Relaxed structures from a DFT study of interstitial Ta in InAl7N8 (Cm)

They can include metastable forms and reference structures, such as a clean host or a free molecule. Learned potentials proposed many of the starting structures, and made any amorphous part.

A periodic cell (Al56In8N64Ta, charge +3, atomic moments summing to 1.4 μB), relaxed in r2SCAN:
129
Lattice="-10.1702 -6.3149 -0.003 10.1702 -6.3149 0.003 0.0301 -6.3149 10.9582" pbc="T T T"
N -2.941 -9.473 0.008
Al -0.016 -9.472 0.032
N 1.945 -9.473 0.026
Al -5.064 -6.299 0.005
N -3.136 -6.324 0.015
Al 5.106 -6.33 0.008
N 7.034 -6.306 0.017
N 2.263 -3.157 0.082
Al -7.427 -7.759 0.892
Al 2.742 -4.872 0.895
Al -2.524 -11.035 0.959
N -0.641 -10.953 1.018
Al 2.57 -11.025 0.956
N -0.642 -7.992 1.017
Al -2.524 -7.91 0.958
Al 2.57 -7.92 0.956
N 4.472 -7.786 1.012
Al 7.526 -7.805 1.014
N -5.619 -7.75 1.017
N 4.549 -4.88 1.02
N -5.698 -4.842 1.01
Al -2.645 -4.825 1.011
N -0.724 -4.632 1.065
N -0.723 -1.684 1.065
Ta 0.859 -3.158 1.56
N -8.305 -7.922 2.72
N 1.865 -4.708 2.724
Al -5.056 -11.069 2.77
N -3.165 -11.055 2.77
Al 5.054 -11.073 2.781
Al 0.002 -10.993 2.758
N 1.916 -11.034 2.76
Al 0.002 -7.953 2.757
Al -5.056 -7.875 2.77
N -3.165 -7.89 2.77
N 1.916 -7.912 2.76
Al 5.054 -7.871 2.781
N 6.991 -7.857 2.806
N -3.18 -4.772 2.804
Al -0.205 -14.033 2.904
Al -0.206 -4.913 2.903
N -0.704 -9.473 3.534
N -5.812 -6.332 3.518
N 4.358 -6.298 3.521
N -0.677 -3.158 3.476
Al -2.548 -12.573 3.702
Al 2.484 -12.606 3.667
N -0.627 -12.515 3.744
Al -7.514 -9.473 3.734
N -5.646 -9.472 3.66
Al -2.583 -9.473 3.667
Al 2.592 -9.472 3.671
N 4.515 -9.472 3.673
Al 7.535 -9.472 3.678
Al -2.548 -6.372 3.702
N -0.627 -6.431 3.743
Al 2.483 -6.34 3.667
In 0.008 -15.787 5.504
N -2.988 -12.633 5.502
N 1.928 -12.627 5.503
In 5.075 -12.626 5.491
N -8.062 -9.472 5.491
Al -5.089 -9.472 5.528
N -3.148 -9.472 5.508
In 0.01 -9.472 5.49
N 2.12 -9.472 5.491
Al 5.069 -9.472 5.53
N 7.035 -9.472 5.511
N -2.988 -6.311 5.502
N 1.927 -6.317 5.503
In 5.075 -6.318 5.491
Al -0.012 -12.601 5.571
Al -0.012 -6.344 5.571
Al -2.534 -14.204 6.443
Al 2.546 -14.204 6.44
Al -7.624 -11.055 6.437
Al -2.54 -11.061 6.421
Al 7.636 -11.055 6.446
Al 2.556 -11.038 6.446
Al -2.54 -7.883 6.422
Al 2.556 -7.906 6.446
N -0.653 -14.09 6.494
N -0.666 -11.152 6.511
N -5.757 -10.934 6.478
N 4.431 -10.935 6.501
N -5.757 -8.01 6.478
N 4.431 -8.009 6.502
N -0.666 -7.792 6.511
N -0.653 -4.854 6.493
N -3.152 -14.229 8.245
Al 0.004 -14.191 8.242
N 1.919 -14.188 8.242
Al 5.052 -14.205 8.215
N -8.252 -11.072 8.239
Al -5.118 -11.054 8.212
N -3.216 -11.07 8.211
Al -0.004 -11.067 8.233
Al 10.174 -11.068 8.245
Al 5.109 -11.032 8.232
N 7.018 -11.031 8.248
N -3.217 -7.875 8.211
Al -0.004 -7.878 8.233
Al 5.109 -7.913 8.232
N 1.908 -11.052 8.266
N 1.908 -7.893 8.266
Al -2.625 -9.472 8.943
N -0.691 -12.619 9.015
N -5.766 -9.472 8.991
N -0.701 -9.473 9.034
N 4.43 -9.472 8.993
N -0.691 -6.327 9.015
Al -2.467 -15.787 9.133
N -0.546 -15.787 9.146
Al 2.499 -15.788 9.126
Al -7.56 -12.629 9.111
N -5.645 -12.638 9.141
Al -2.578 -12.638 9.115
Al 2.61 -12.63 9.114
N 4.525 -12.621 9.144
Al 7.592 -12.622 9.118
Al 2.559 -9.472 9.125
Al -0.949 -9.473 10.825
In -5.019 -15.788 10.939
In -10.105 -12.629 10.945
In 0.064 -12.631 10.947
In -5.053 -9.472 10.931
N -2.845 -9.472 10.942
N 2.17 -12.666 10.954
N -8 -12.594 10.952

A periodic cell (Al56In8N64Ta, charge +1, atomic moments summing to 1.2 μB), relaxed in r2SCAN:
129
Lattice="-10.1702 -6.3149 -0.003 10.1702 -6.3149 0.003 0.0301 -6.3149 10.9582" pbc="T T T"
In -0.032 -12.602 0.013
N 1.889 -9.509 0.025
In 5.077 -9.467 0.007
N -8.071 -6.281 0.007
Al -5.12 -6.321 0.035
N -3.161 -6.313 0.034
N -2.975 -3.17 0.016
Al -0.097 -9.506 0.051
In 4.932 -3.256 0.068
Al 2.418 -7.951 0.916
Al -2.705 -11.073 0.977
Al 2.526 -11.055 0.965
N -0.745 -10.942 1.038
Al -2.599 -7.937 0.966
Al 7.686 -7.926 0.971
Al -7.636 -7.841 0.956
N -5.754 -7.782 1.023
N 4.405 -7.672 1.007
N -5.752 -4.83 1.018
Al -2.564 -4.743 0.967
Ta 1.969 -4.678 0.957
N -0.638 -4.606 1.021
N -0.711 -8.041 1.053
N 5.396 -5.023 1.102
N -0.646 -1.678 1.05
Al 3.922 -5.945 1.637
Al 0.006 -14.227 2.779
Al 5.064 -11.071 2.764
Al -0.043 -11.025 2.76
N 1.895 -11.024 2.766
N -8.255 -7.912 2.771
Al -5.101 -7.856 2.766
N -3.192 -7.883 2.791
Al -0.027 -7.891 2.771
N 1.901 -7.886 2.765
Al 5.13 -7.92 2.8
N 6.994 -7.85 2.77
N -3.187 -4.745 2.775
N -2.958 -11.037 2.949
Al -4.774 -10.92 2.947
Al -0.18 -4.696 2.859
N 1.679 -4.668 3.025
N -5.806 -6.302 3.53
N 4.378 -6.242 3.463
N -0.639 -9.438 3.562
N -0.786 -3.105 3.559
Al -2.41 -12.642 3.718
N -0.52 -12.642 3.695
Al 2.47 -12.618 3.663
Al -7.565 -9.461 3.673
Al 2.567 -9.47 3.656
N 4.503 -9.459 3.665
Al 7.534 -9.455 3.687
N -5.63 -9.448 3.698
Al -2.493 -9.415 3.726
Al -2.534 -6.324 3.674
N -0.631 -6.328 3.692
Al 2.381 -6.276 3.713
In -5.063 -12.626 5.492
N -2.962 -12.642 5.514
Al 0.011 -12.631 5.536
N 1.953 -12.616 5.52
In 5.097 -12.617 5.486
In -10.133 -9.461 5.472
N -3.132 -9.455 5.537
In 0.048 -9.469 5.513
N 2.153 -9.465 5.489
Al 5.062 -9.467 5.536
N 6.998 -9.466 5.521
N -8.027 -9.448 5.502
Al -5.076 -9.447 5.549
N -2.968 -6.305 5.5
Al -0.033 -6.306 5.535
N 1.931 -6.314 5.54
Al 2.561 -14.197 6.44
Al -7.613 -11.029 6.439
Al -2.523 -11.049 6.444
Al 2.563 -11.043 6.444
Al 7.643 -11.037 6.438
Al -2.521 -7.884 6.438
Al 2.563 -7.886 6.436
Al -2.528 -14.217 6.456
N -0.651 -14.098 6.492
N -0.648 -11.162 6.49
N -5.731 -10.931 6.485
N 4.436 -10.929 6.506
N -5.734 -7.992 6.496
N 4.436 -7.992 6.495
N -0.65 -7.774 6.496
N -0.649 -4.829 6.491
Al 0.024 -17.359 8.227
N -3.188 -14.234 8.244
Al -0.008 -14.194 8.229
N 1.912 -14.191 8.229
Al -0.013 -11.066 8.231
N 1.906 -11.062 8.25
N -8.238 -11.049 8.237
Al -5.102 -11.031 8.24
N -3.198 -11.028 8.242
Al 5.107 -11.022 8.233
N 7.02 -11.045 8.247
Al -5.072 -7.913 8.212
N -3.166 -7.909 8.226
Al 0.031 -7.872 8.218
N 1.932 -7.863 8.215
Al 5.08 -7.913 8.257
N -0.757 -12.625 8.944
N -5.787 -9.452 9.015
N 4.382 -9.48 9.015
N -0.612 -6.307 8.972
N -0.573 -15.781 9.148
Al 2.482 -15.777 9.132
Al -7.585 -12.62 9.136
N -5.656 -12.625 9.149
Al -2.636 -12.633 9.112
Al 2.593 -12.639 9.112
N 4.54 -12.632 9.128
Al 7.703 -12.649 9.052
Al -2.512 -9.47 9.113
N -0.608 -9.46 9.106
Al 2.5 -9.444 9.091
Al -2.507 -15.785 9.16
Al 5.439 -12.716 10.771
N 1.958 -12.771 10.862
N 7.271 -12.761 10.871
In -0.168 -12.701 10.906
Al -0.109 -9.393 10.932
N 1.824 -9.259 10.863
N -3.008 -15.772 10.953

A periodic cell (Al56In8N64Ta, charge -1, atomic moments summing to 1.1 μB), relaxed in r2SCAN:
129
Lattice="-10.1702 -6.3149 -0.003 10.1702 -6.3149 0.003 0.0301 -6.3149 10.9582" pbc="T T T"
N -3.125 -9.486 0.005
N 1.88 -9.492 0.034
In 5.045 -9.472 0.009
N -8.089 -6.27 0
Al -5.134 -6.344 0.033
N -3.185 -6.32 0.031
In 10.119 -6.299 0.019
N -3.005 -3.182 0.007
Al -0.111 -9.504 0.054
In 4.596 -3.442 0.195
Al -2.645 -7.97 0.943
Al -7.653 -7.854 0.942
Al 2.394 -7.878 0.942
Al -2.747 -11.079 0.978
Al 2.505 -11.045 0.963
N -0.763 -10.949 1.036
N -0.745 -8.047 1.045
Al 7.668 -7.94 0.965
N -5.763 -7.776 1.019
N 4.394 -7.694 1.01
N -5.771 -4.843 1.017
Al -2.588 -4.753 0.958
Ta 1.996 -4.679 0.98
N -0.702 -4.585 1.012
N -0.671 -1.681 1.058
N 5.504 -5.148 1.171
Al 3.929 -5.937 1.632
Al -5.105 -7.862 2.748
Al 5.048 -11.078 2.759
Al -0.067 -11.032 2.759
N 1.877 -11.039 2.769
N 1.866 -7.956 2.797
N -8.266 -7.898 2.77
N -3.198 -7.881 2.793
Al -0.037 -7.895 2.758
Al 5.116 -7.919 2.8
N 6.984 -7.859 2.773
N -3.21 -4.75 2.774
Al -0.154 -4.705 2.824
Al -0.003 -1.608 2.776
Al -4.764 -10.952 2.97
N -2.942 -11.036 2.995
N 1.673 -4.588 3.093
N -5.814 -6.308 3.533
N 4.38 -6.258 3.486
N -0.652 -9.441 3.566
Al 2.356 -6.26 3.609
N -0.798 -3.117 3.551
Al -2.418 -12.652 3.728
N -0.529 -12.654 3.704
Al 2.461 -12.622 3.657
Al 2.555 -9.488 3.659
N 4.497 -9.469 3.67
Al 7.527 -9.464 3.68
Al -7.549 -9.439 3.671
N -5.611 -9.447 3.708
Al -2.502 -9.41 3.733
Al -2.534 -6.324 3.661
N -0.638 -6.328 3.682
N -2.962 -12.657 5.529
Al 0.004 -12.642 5.543
N 1.949 -12.618 5.519
In 5.098 -12.618 5.483
In -10.119 -9.466 5.45
N -3.132 -9.458 5.549
In 0.046 -9.475 5.511
N 2.15 -9.474 5.494
Al 5.056 -9.47 5.54
N 6.993 -9.471 5.519
N -8.016 -9.436 5.51
N -2.967 -6.307 5.493
Al -0.017 -6.305 5.514
N 1.936 -6.317 5.505
In 5.099 -6.324 5.497
Al -5.076 -9.45 5.55
Al 2.561 -14.198 6.44
Al -2.528 -11.06 6.448
Al -7.618 -11.035 6.42
Al 2.562 -11.042 6.444
Al 7.646 -11.039 6.433
Al -2.517 -7.886 6.43
Al 2.561 -7.88 6.419
Al -2.531 -14.227 6.469
N -0.653 -14.113 6.5
N -0.653 -11.169 6.494
N -5.733 -10.934 6.486
N 4.437 -10.935 6.509
N -5.733 -7.991 6.492
N 4.434 -8.001 6.508
N -0.648 -7.771 6.484
N -0.646 -4.83 6.478
Al 0.013 -17.355 8.221
Al -0.016 -14.196 8.246
N 1.905 -14.198 8.209
Al -0.02 -11.075 8.241
N 1.898 -11.058 8.228
N 7.021 -11.051 8.235
N -8.247 -11.047 8.228
Al -5.114 -11.039 8.242
N -3.209 -11.041 8.241
Al 5.106 -11.011 8.249
Al -5.072 -7.917 8.207
N -3.168 -7.92 8.208
Al 0.026 -7.881 8.213
N 1.923 -7.858 8.194
N -3.194 -14.237 8.251
Al 5.071 -7.929 8.284
Al 7.698 -12.659 9.035
N -0.758 -12.629 8.974
N -5.798 -9.456 9.004
N 4.374 -9.483 9.024
N -0.614 -6.31 8.956
Al 2.469 -15.77 9.137
Al -7.601 -12.622 9.131
N -5.673 -12.624 9.146
Al -2.633 -12.641 9.127
Al 2.604 -12.636 9.076
N 4.558 -12.641 9.115
Al -2.53 -9.479 9.111
N -0.636 -9.467 9.091
Al 2.484 -9.441 9.096
Al -2.555 -15.796 9.198
N -0.595 -15.788 9.152
N 1.978 -12.794 10.766
N 7.286 -12.796 10.835
Al 5.447 -12.749 10.78
N 1.737 -9.211 10.821
Al -0.125 -9.4 10.931
In -0.117 -12.681 10.955

A periodic cell (Al56In8N64Ta, charge +5), relaxed in r2SCAN:
129
Lattice="-10.1702 -6.3149 -0.003 10.1702 -6.3149 0.003 0.0301 -6.3149 10.9582" pbc="T T T"
N -2.901 -9.472 0.001
Al 0.011 -9.472 0.029
N 1.985 -9.473 0.031
N -3.131 -6.344 0
N 7.039 -6.286 0.003
N 1.987 -3.158 0.157
Al -2.489 -11.03 0.949
Al -2.489 -7.915 0.949
Al -7.413 -7.756 0.882
Al 7.491 -7.821 0.899
Al 2.758 -4.875 0.885
Al -2.678 -4.809 0.896
N -0.613 -10.96 1.014
Al 2.601 -11.029 0.956
N -0.613 -7.984 1.013
Al 2.601 -7.916 0.956
N -5.621 -7.778 1
N 4.533 -7.778 1.014
N -5.638 -4.852 1.011
N 4.55 -4.851 1.003
N -0.678 -4.574 1.036
N -0.678 -1.741 1.037
Ta 0.948 -3.158 1.847
N -3.167 -11.024 2.746
N -8.201 -8.007 2.702
N -3.166 -7.921 2.746
N 1.97 -4.623 2.705
Al -5.046 -11.053 2.757
Al 0.026 -11.011 2.753
N 1.952 -11.046 2.757
Al -5.045 -7.892 2.758
Al 0.026 -7.935 2.753
N 1.952 -7.899 2.757
Al 5.087 -7.843 2.776
N 7.166 -7.823 2.792
Al -0.917 -4.874 2.848
Al -5.083 -4.788 2.772
N -3.004 -4.807 2.789
Al 9.254 -7.755 2.852
N -0.677 -9.472 3.517
N -5.779 -6.34 3.514
N 4.392 -6.29 3.517
N -0.73 -3.157 3.484
Al 2.497 -12.616 3.67
N -0.655 -12.526 3.721
N -5.572 -9.472 3.686
Al -2.556 -9.472 3.659
Al 2.624 -9.473 3.662
N 4.622 -9.473 3.66
N -0.654 -6.418 3.719
Al 2.497 -6.329 3.67
Al -2.575 -12.431 3.773
Al -7.391 -9.472 3.813
Al 7.399 -9.472 3.755
Al -2.574 -6.514 3.772
N -3.004 -12.626 5.533
Al -0.001 -12.624 5.538
N 1.94 -12.642 5.491
In 5.061 -12.628 5.512
In -10.14 -9.472 5.486
N -8.05 -9.472 5.505
N -3.107 -9.472 5.51
In 0.025 -9.473 5.48
N 2.147 -9.473 5.474
N -3.004 -6.318 5.532
Al -0.002 -6.321 5.537
N 1.94 -6.303 5.491
In 5.06 -6.316 5.512
Al -5.035 -9.472 5.553
Al 5.053 -9.472 5.568
N 7.008 -9.472 5.55
Al -7.612 -11.052 6.45
Al -2.515 -11.057 6.439
Al 2.549 -11.042 6.442
Al -2.515 -7.887 6.439
Al 2.549 -7.902 6.442
Al -2.531 -14.2 6.463
Al 2.559 -14.207 6.453
N -0.651 -14.099 6.481
N -0.642 -11.168 6.488
Al 7.639 -11.059 6.466
N -5.745 -10.924 6.482
N 4.421 -10.936 6.515
N -5.745 -8.019 6.483
N 4.42 -8.008 6.514
N -0.642 -7.777 6.488
N -0.651 -4.846 6.481
Al 0.014 -14.192 8.236
N 1.926 -14.188 8.244
Al 5.068 -14.205 8.215
N -8.244 -11.072 8.241
Al -5.102 -11.055 8.212
N -3.198 -11.071 8.217
Al 0 -11.082 8.215
Al 5.095 -11.027 8.245
N -3.198 -7.874 8.217
Al 0 -7.864 8.215
Al 5.094 -7.918 8.244
Al 0.014 -4.753 8.235
N -3.161 -14.239 8.253
N 1.905 -11.061 8.266
N 7.01 -11.021 8.256
N 1.905 -7.884 8.266
Al -2.6 -9.473 8.931
N -0.683 -12.621 9.019
N -5.759 -9.473 8.976
N -0.672 -9.473 9.017
N 4.373 -9.472 9.026
N -0.683 -6.325 9.02
Al -2.438 -15.787 9.126
N -0.522 -15.787 9.143
Al 2.507 -15.788 9.119
Al -2.568 -12.65 9.103
Al -7.551 -12.623 9.104
N -5.64 -12.635 9.137
Al 2.62 -12.637 9.107
N 4.531 -12.624 9.141
Al 7.602 -12.61 9.106
Al 2.501 -9.473 9.107
Al -0.872 -9.472 10.801
In -4.955 -15.787 10.918
In -10.082 -12.634 10.947
Al -5.028 -12.635 10.943
In 0.089 -12.626 10.949
Al 5.142 -12.625 10.947
In -5.072 -9.473 10.905
N -2.829 -9.472 10.907
N 2.193 -12.661 10.958
N -7.978 -12.599 10.954

A periodic cell (Al56In8N64Ta, atomic moments summing to 0.6 μB), relaxed in r2SCAN:
129
Lattice="-10.1702 -6.3149 -0.003 10.1702 -6.3149 0.003 0.0301 -6.3149 10.9582" pbc="T T T"
N -3.119 -9.481 0.005
N 1.877 -9.499 0.027
In 5.061 -9.476 0.006
N -8.093 -6.281 0.004
Al -5.131 -6.339 0.031
N -3.177 -6.316 0.028
In 10.116 -6.291 0.013
N -2.991 -3.177 0.009
Al -0.118 -9.507 0.051
In 4.646 -3.42 0.179
Al -2.647 -7.965 0.947
Al -7.638 -7.854 0.946
Al 2.418 -7.927 0.921
Ta 2.031 -4.648 0.943
Al -2.736 -11.078 0.977
Al 2.512 -11.055 0.958
N -0.758 -10.949 1.038
N -0.741 -8.043 1.045
Al 7.674 -7.935 0.968
N -5.753 -7.774 1.018
N 4.391 -7.69 1.006
N -5.766 -4.839 1.017
Al -2.584 -4.75 0.959
N -0.674 -4.599 1.015
N -0.665 -1.68 1.054
N 5.51 -5.138 1.17
Al 3.955 -5.933 1.637
Al 5.053 -11.076 2.761
Al -0.062 -11.024 2.761
N 1.88 -11.027 2.763
N -8.265 -7.913 2.767
Al -5.105 -7.861 2.752
N -3.196 -7.882 2.792
Al -0.038 -7.89 2.76
N 1.885 -7.896 2.766
Al 5.119 -7.922 2.799
N 6.986 -7.855 2.772
Al 10.169 -7.917 2.778
N -3.199 -4.746 2.773
Al -0.178 -4.697 2.834
N -2.932 -11.03 2.993
Al -4.751 -10.942 2.97
N 1.679 -4.666 2.999
N -5.814 -6.306 3.531
N 4.373 -6.255 3.486
Al -7.552 -9.468 3.644
N -0.64 -9.431 3.566
N -0.789 -3.112 3.556
Al -2.415 -12.649 3.727
N -0.525 -12.649 3.697
Al 2.463 -12.622 3.655
N -5.616 -9.454 3.705
Al 2.557 -9.473 3.652
N 4.495 -9.465 3.667
Al 7.528 -9.459 3.684
Al -2.494 -9.404 3.736
Al -2.54 -6.324 3.666
N -0.636 -6.325 3.684
Al 2.385 -6.275 3.685
N -2.962 -12.651 5.525
In -5.064 -12.634 5.503
Al 0.005 -12.636 5.536
N 1.947 -12.622 5.516
In 5.093 -12.618 5.485
In -10.13 -9.463 5.464
N -3.134 -9.454 5.547
In 0.046 -9.47 5.516
N 2.149 -9.468 5.488
Al 5.054 -9.473 5.54
N 6.992 -9.468 5.521
N -8.025 -9.449 5.485
N -2.97 -6.306 5.497
Al -0.032 -6.305 5.525
N 1.928 -6.316 5.524
Al -5.078 -9.447 5.551
Al 2.553 -14.202 6.439
Al -2.529 -11.052 6.447
Al -7.619 -11.031 6.427
Al 2.558 -11.046 6.442
Al 7.637 -11.038 6.439
Al -2.524 -7.884 6.435
Al 2.562 -7.886 6.43
Al -2.533 -14.224 6.467
N -0.653 -14.105 6.495
N -0.654 -11.167 6.489
N -5.737 -10.932 6.484
N 4.431 -10.937 6.509
N -5.743 -7.992 6.493
N 4.433 -7.999 6.504
N -0.653 -7.772 6.489
N -0.654 -4.829 6.485
Al 0.01 -17.354 8.225
N -3.196 -14.237 8.248
Al -0.022 -14.197 8.239
N 1.902 -14.19 8.23
Al -0.021 -11.068 8.232
N 1.898 -11.063 8.242
N 7.009 -11.051 8.239
N -8.248 -11.048 8.228
Al -5.114 -11.036 8.241
N -3.209 -11.034 8.241
Al 5.097 -11.012 8.248
Al -5.081 -7.914 8.209
N -3.176 -7.916 8.215
Al 0.024 -7.875 8.215
N 1.921 -7.86 8.203
Al 5.072 -7.925 8.279
Al 7.699 -12.655 9.034
N -0.765 -12.624 8.952
N -5.795 -9.453 9.012
N 4.375 -9.477 9.021
N -0.614 -6.308 8.961
Al 2.473 -15.777 9.133
Al -7.598 -12.621 9.136
N -5.671 -12.624 9.145
Al -2.644 -12.638 9.115
Al 2.59 -12.632 9.119
N 4.541 -12.64 9.129
Al -2.527 -9.474 9.107
N -0.63 -9.463 9.093
Al 2.493 -9.442 9.09
Al -2.557 -15.796 9.192
N -0.598 -15.784 9.152
N 7.29 -12.795 10.837
Al 5.455 -12.741 10.775
N 1.752 -9.227 10.83
N 1.947 -12.758 10.858
In -0.175 -12.69 10.924
Al -0.139 -9.396 10.927

A periodic cell (Al56In8N64Ta, charge +2, atomic moments summing to 0.7 μB), relaxed in r2SCAN:
129
Lattice="-10.1702 -6.3149 -0.003 10.1702 -6.3149 0.003 0.0301 -6.3149 10.9582" pbc="T T T"
N -2.957 -9.472 0.009
Al -0.021 -9.472 0.034
N 1.94 -9.473 0.023
Al -5.067 -6.295 0.007
N -3.145 -6.325 0.011
Al 5.104 -6.334 0.01
N 7.025 -6.304 0.013
N 2.365 -3.157 0.095
Al -7.43 -7.757 0.913
Al 2.739 -4.873 0.915
Al -2.531 -11.036 0.956
Al 2.568 -11.023 0.956
N -0.645 -10.95 1.015
N -0.646 -7.995 1.015
Al -2.531 -7.909 0.956
Al 2.567 -7.922 0.956
N 4.467 -7.793 1.013
Al 7.534 -7.804 1.014
N -5.613 -7.733 1.027
N 4.556 -4.896 1.03
N -5.703 -4.836 1.01
Al -2.637 -4.826 1.012
N -0.761 -4.677 1.088
N -0.76 -1.639 1.088
Ta 0.855 -3.158 1.501
N -8.292 -7.884 2.734
N 1.878 -4.747 2.737
Al -5.057 -11.073 2.775
N -3.162 -11.058 2.773
Al 5.054 -11.069 2.782
Al -0.001 -10.996 2.757
N 1.915 -11.025 2.761
Al -5.057 -7.871 2.775
N -3.162 -7.886 2.774
Al -0.002 -7.95 2.757
N 1.914 -7.92 2.761
Al 5.054 -7.875 2.782
N 6.977 -7.861 2.807
N -3.193 -4.768 2.805
Al -0.154 -14.027 2.878
Al -0.154 -4.918 2.879
N -0.705 -9.473 3.536
N -5.808 -6.324 3.524
N 4.362 -6.306 3.527
N -0.664 -3.158 3.462
Al -2.537 -12.585 3.697
Al 2.485 -12.604 3.665
N -0.619 -12.522 3.746
Al -7.547 -9.473 3.688
N -5.656 -9.472 3.652
Al -2.584 -9.472 3.666
Al 2.588 -9.472 3.674
N 4.508 -9.472 3.677
Al 7.554 -9.472 3.665
Al -2.537 -6.359 3.697
N -0.619 -6.423 3.746
Al 2.484 -6.341 3.665
N -2.983 -12.635 5.501
N 1.931 -12.621 5.509
In 5.079 -12.625 5.492
N -8.059 -9.472 5.477
Al -5.101 -9.472 5.517
N -3.153 -9.472 5.507
In 0.01 -9.472 5.492
N 2.12 -9.472 5.497
Al 5.074 -9.472 5.527
N 7.042 -9.472 5.506
In 10.181 -9.473 5.488
N -2.984 -6.31 5.502
N 1.931 -6.323 5.509
In 5.079 -6.319 5.491
Al -0.009 -12.604 5.567
Al -0.009 -6.341 5.567
Al -2.527 -14.205 6.441
Al 2.543 -14.207 6.432
Al -7.627 -11.052 6.428
Al -2.54 -11.061 6.422
Al 7.643 -11.054 6.444
Al -2.54 -7.884 6.422
N -0.647 -14.094 6.492
N -0.665 -11.156 6.508
Al 2.557 -11.037 6.453
N -5.758 -10.934 6.476
N 4.434 -10.933 6.503
N -5.758 -8.01 6.476
N 4.434 -8.01 6.503
Al 2.557 -7.907 6.453
N -0.665 -7.789 6.509
N -0.648 -4.851 6.492
N -3.148 -14.226 8.243
Al 0.003 -14.191 8.242
N 1.919 -14.19 8.239
Al 5.049 -14.206 8.214
N -8.251 -11.07 8.236
Al -5.121 -11.053 8.211
N -3.221 -11.071 8.21
Al -0.006 -11.062 8.235
Al 10.173 -11.068 8.245
Al 5.113 -11.031 8.233
N 7.022 -11.033 8.246
N -3.221 -7.874 8.21
Al -0.007 -7.882 8.235
Al 5.113 -7.912 8.233
N 1.909 -11.049 8.272
N 1.909 -7.896 8.272
N -0.688 -12.619 9.016
N -5.768 -9.472 8.992
Al -2.626 -9.472 8.953
N -0.724 -9.472 9.005
N 4.443 -9.472 8.986
N -0.688 -6.326 9.016
Al -2.474 -15.787 9.138
N -0.551 -15.787 9.146
Al 2.498 -15.787 9.127
Al -7.563 -12.629 9.115
N -5.647 -12.637 9.138
Al -2.577 -12.635 9.118
Al 2.608 -12.63 9.117
N 4.524 -12.622 9.141
Al 7.593 -12.625 9.121
Al 2.567 -9.472 9.147
Al -0.904 -9.473 10.824
In -5.04 -9.472 10.932
N -2.839 -9.472 10.937
N 2.174 -12.671 10.954
In -10.105 -12.64 10.953
N -7.996 -12.59 10.952
In 0.066 -12.619 10.956
In 5.118 -9.473 10.956

A periodic cell (Al56In8N64Ta, charge +4, atomic moments summing to 0.7 μB), relaxed in r2SCAN:
129
Lattice="-10.1702 -6.3149 -0.003 10.1702 -6.3149 0.003 0.0301 -6.3149 10.9582" pbc="T T T"
N -2.922 -9.472 0.006
Al -0.006 -9.472 0.028
N 1.955 -9.472 0.017
N -3.113 -6.318 0.016
N 7.057 -6.312 0.019
N 2.231 -3.158 0.078
Al 2.58 -11.013 0.949
Al 2.58 -7.931 0.948
Al -7.38 -7.684 0.929
Al 2.791 -4.946 0.932
Al -2.511 -11.035 0.959
N -0.63 -10.954 1.018
N -0.63 -7.991 1.018
Al -2.51 -7.91 0.959
N -5.592 -7.756 1.007
N 4.482 -7.782 1.006
Al 7.531 -7.81 1.019
N 4.578 -4.874 1.01
N -5.688 -4.846 1.003
Al -2.639 -4.82 1.016
N -0.674 -4.596 1.076
N -0.674 -1.718 1.076
Ta 0.913 -3.157 1.44
N -8.342 -7.954 2.675
N 1.828 -4.677 2.678
Al -5.038 -11.063 2.77
N -3.154 -11.053 2.768
Al 5.06 -11.076 2.775
Al 0.009 -10.993 2.757
N 1.923 -11.035 2.751
Al 0.009 -7.953 2.757
Al -5.038 -7.881 2.769
N -3.154 -7.892 2.768
N 1.923 -7.911 2.751
Al 5.06 -7.869 2.775
N 7.005 -7.856 2.806
N -3.166 -4.773 2.803
Al -0.216 -14.05 2.924
Al -0.215 -4.896 2.923
N -0.695 -9.473 3.532
N -5.821 -6.342 3.502
N 4.349 -6.287 3.505
N -0.678 -3.158 3.486
N -5.651 -9.472 3.647
Al -2.539 -12.569 3.704
Al 2.48 -12.591 3.673
N -0.617 -12.518 3.74
Al -7.517 -9.473 3.719
Al -2.571 -9.472 3.667
Al 2.601 -9.473 3.666
N 4.525 -9.472 3.667
Al 7.532 -9.473 3.688
Al -2.539 -6.375 3.703
N -0.617 -6.427 3.739
Al 2.479 -6.355 3.673
In 0.008 -15.787 5.518
N -2.987 -12.635 5.498
N 1.927 -12.633 5.495
In 5.077 -12.627 5.481
N -8.062 -9.472 5.473
Al -5.084 -9.472 5.523
N -3.144 -9.472 5.503
In 0.016 -9.473 5.489
N 2.127 -9.472 5.485
Al 5.075 -9.472 5.528
N 7.038 -9.472 5.514
N -2.987 -6.31 5.497
N 1.927 -6.312 5.495
In 5.077 -6.318 5.481
Al -0.011 -12.602 5.572
Al -0.012 -6.344 5.571
Al -2.532 -14.203 6.444
Al 2.552 -14.208 6.432
Al -7.618 -11.051 6.428
Al -2.537 -11.062 6.416
Al 7.638 -11.057 6.446
Al 2.562 -11.042 6.435
Al -2.537 -7.882 6.416
Al 2.562 -7.902 6.435
N -0.65 -14.086 6.496
N -0.662 -11.152 6.507
N -5.753 -10.935 6.468
N 4.436 -10.938 6.496
N -5.753 -8.009 6.468
N 4.435 -8.007 6.496
N -0.662 -7.793 6.507
N -0.651 -4.858 6.496
N -3.145 -14.229 8.248
Al 0.013 -14.19 8.241
N 1.927 -14.189 8.234
Al 5.059 -14.204 8.205
N -8.243 -11.071 8.231
Al -5.111 -11.055 8.201
N -3.209 -11.072 8.207
Al 0 -11.068 8.227
Al 5.119 -11.035 8.224
N -3.209 -7.873 8.207
Al 0 -7.877 8.228
Al 5.119 -7.91 8.225
Al 0.012 -4.755 8.241
N 1.915 -11.056 8.26
N 7.026 -11.031 8.251
N 1.915 -7.889 8.261
Al -2.625 -9.472 8.927
N -0.679 -12.615 9.021
N -5.756 -9.472 8.982
N -0.696 -9.473 9.028
N 4.433 -9.472 8.991
N -0.678 -6.33 9.021
Al -2.451 -15.787 9.129
N -0.533 -15.787 9.145
Al 2.508 -15.788 9.115
Al -7.547 -12.623 9.101
N -5.634 -12.638 9.138
Al -2.566 -12.637 9.11
Al 2.623 -12.637 9.104
N 4.536 -12.621 9.141
Al 7.604 -12.623 9.113
Al 2.572 -9.473 9.066
Al -0.974 -9.472 10.806
In -4.99 -15.787 10.921
N 2.178 -12.672 10.948
In -10.098 -12.624 10.946
N -7.992 -12.587 10.945
In 0.072 -12.636 10.949
In -5.052 -9.472 10.924
N -2.841 -9.472 10.945
Al 5.162 -12.651 10.954
Al -5.009 -12.608 10.951
